Relaxed crystal structures

CaAl2O4 (C2), relaxed in r2SCAN:
{"group": "C2", "cell": {"a": 8.856, "b": 4.986, "c": 8.195, "beta": 95.86}, "sites": [["Ca", "4c", 0.0072, 0, 0.2427], ["Al", "4c", 0.1673, 0.4968, 0.5518], ["Al", "4c", 0.1682, 0.5532, 0.9447], ["O", "2a", 0, 0.6965, 0], ["O", "2b", 0, 0.3072, 0.5], ["O", "4c", 0.1703, 0.6593, 0.7415], ["O", "4c", 0.1693, 0.2028, 0.9531], ["O", "4c", 0.1818, 0.7663, 0.4171]]}

CaGa2O4 (C2), relaxed in r2SCAN:
{"group": "C2", "cell": {"a": 9.011, "b": 5.173, "c": 8.212, "beta": 95.52}, "sites": [["Ca", "4c", 0.0037, 0, 0.2439], ["Ga", "4c", 0.1695, 0.4906, 0.5475], ["Ga", "4c", 0.17, 0.5589, 0.946], ["O", "2a", 0, 0.7243, 0], ["O", "2b", 0, 0.2858, 0.5], ["O", "4c", 0.1791, 0.6857, 0.7366], ["O", "4c", 0.1609, 0.2064, 0.9477], ["O", "4c", 0.1772, 0.7575, 0.4008]]}

CaAl2O4 (P6322), relaxed in r2SCAN:
{"group": "P6_322", "cell": {"a": 5.032, "c": 8.488}, "sites": [["Ca", "2b", 0, 0, 0.25], ["Al", "4f", "1/3", "2/3", 0.0492], ["O", "2c", "1/3", "2/3", 0.25], ["O", "6g", 0.3256, 0, 0]]}
